Relaxed surfaces of SmAgPtSn2 (P4/nmm)

Miller indices refer to the conventional cell with roughly a = 4.5 Å, c = 11.2 Å. A slab's termination, or an adsorbate's site, needn't be the most stable one. Unless it was free, the lattice is the bulk crystal's, which may come from another functional.

A (112) slab with C added as an adsorbate (6 Ag, 1 C, 6 Pt, 6 Sm and 12 Sn atoms), relaxed in RPBE with the first 18 atoms held:
31
Lattice="6.4102 0 0 0 13.2805 0 0 0 22.4284" pbc="T T F"
Sn 0 12.67 6.247
Sn 1.731 3.444 6.867
Sn 4.68 3.444 6.867
Pt 0 5.518 6.909
Ag 1.499 10.449 7.089
Ag 4.911 10.449 7.089
Sm 3.205 0.298 7.471
Sm 3.205 6.526 7.554
Sn 0 8.06 7.564
Pt 0 1.511 7.811
Sn 3.205 10.844 9.22
Pt 3.205 4.126 9.334
Sm 0 5.184 9.707
Sn 1.587 1.999 9.964
Sn 4.823 1.999 9.964
Ag 1.523 8.639 9.964
Ag 4.887 8.639 9.964
Sm 0 12.095 10.221
Sn 3.223 6.46 10.7
Pt 3.235 13.16 10.717
Pt 0.049 2.638 12.079
C 4.234 12.309 12.329
Sn 6.327 9.225 12.415
Sm 3.085 10.279 12.414
Sm 3.103 3.805 12.482
Ag 1.529 6.903 12.885
Ag 4.728 6.941 13.003
Pt 6.128 11.868 12.981
Sn 1.631 0.493 13.129
Sn 4.655 0.989 13.434
Sn 6.326 4.737 13.677

A (112) slab (6 Ag, 6 Pt, 6 Sm and 12 Sn atoms), relaxed in RPBE with the first 18 atoms held:
30
Lattice="6.4102 0 0 0 13.2805 0 0 0 22.4284" pbc="T T F"
Sn 0 12.67 6.247
Sn 1.731 3.444 6.867
Sn 4.68 3.444 6.867
Pt 0 5.518 6.909
Ag 1.499 10.449 7.089
Ag 4.911 10.449 7.089
Sm 3.205 0.298 7.471
Sm 3.205 6.526 7.554
Sn 0 8.06 7.564
Pt 0 1.511 7.811
Sn 3.205 10.844 9.22
Pt 3.205 4.126 9.334
Sm 0 5.184 9.707
Sn 1.587 1.999 9.964
Sn 4.823 1.999 9.964
Ag 1.523 8.639 9.964
Ag 4.887 8.639 9.964
Sm 0 12.095 10.221
Pt 3.204 13.157 10.594
Sn 3.205 6.436 10.719
Pt 0.005 2.501 12.107
Sn 0.007 9.208 12.352
Sm 3.215 10.786 12.375
Sm 3.195 3.703 12.467
Ag 4.925 6.817 12.846
Ag 1.486 6.806 12.853
Pt 6.38 11.754 13.011
Sn 1.715 0.551 13.066
Sn 4.676 0.578 13.077
Sn 6.399 4.591 13.707

A (112) slab with CH3 added as an adsorbate (6 Ag, 1 C, 3 H, 6 Pt, 6 Sm and 12 Sn atoms), relaxed in RPBE with the first 18 atoms held:
34
Lattice="6.4102 0 0 0 13.2805 0 0 0 22.4284" pbc="T T F"
Sn 0 12.67 6.247
Sn 1.731 3.444 6.867
Sn 4.68 3.444 6.867
Pt 0 5.518 6.909
Ag 1.499 10.449 7.089
Ag 4.911 10.449 7.089
Sm 3.205 0.298 7.471
Sm 3.205 6.526 7.554
Sn 0 8.06 7.564
Pt 0 1.511 7.811
Sn 3.205 10.844 9.22
Pt 3.205 4.126 9.334
Sm 0 5.184 9.707
Sn 1.587 1.999 9.964
Sn 4.823 1.999 9.964
Ag 1.523 8.639 9.964
Ag 4.887 8.639 9.964
Sm 0 12.095 10.221
Pt 3.204 13.154 10.599
Sn 3.203 6.456 10.709
Pt 0.005 2.493 12.12
Sm 3.202 3.694 12.423
Sn 0.026 9.221 12.36
Sm 3.231 10.769 12.367
Ag 4.967 6.799 12.8
Ag 1.512 6.826 12.864
Sn 1.702 0.541 13.043
Pt 6.337 11.764 13.022
Sn 4.661 0.602 13.085
Sn 0.043 4.597 13.73
C 6.29 4.289 15.938
H 0.552 3.472 16.231
H 5.257 4.024 16.197
H 0.165 5.215 16.451
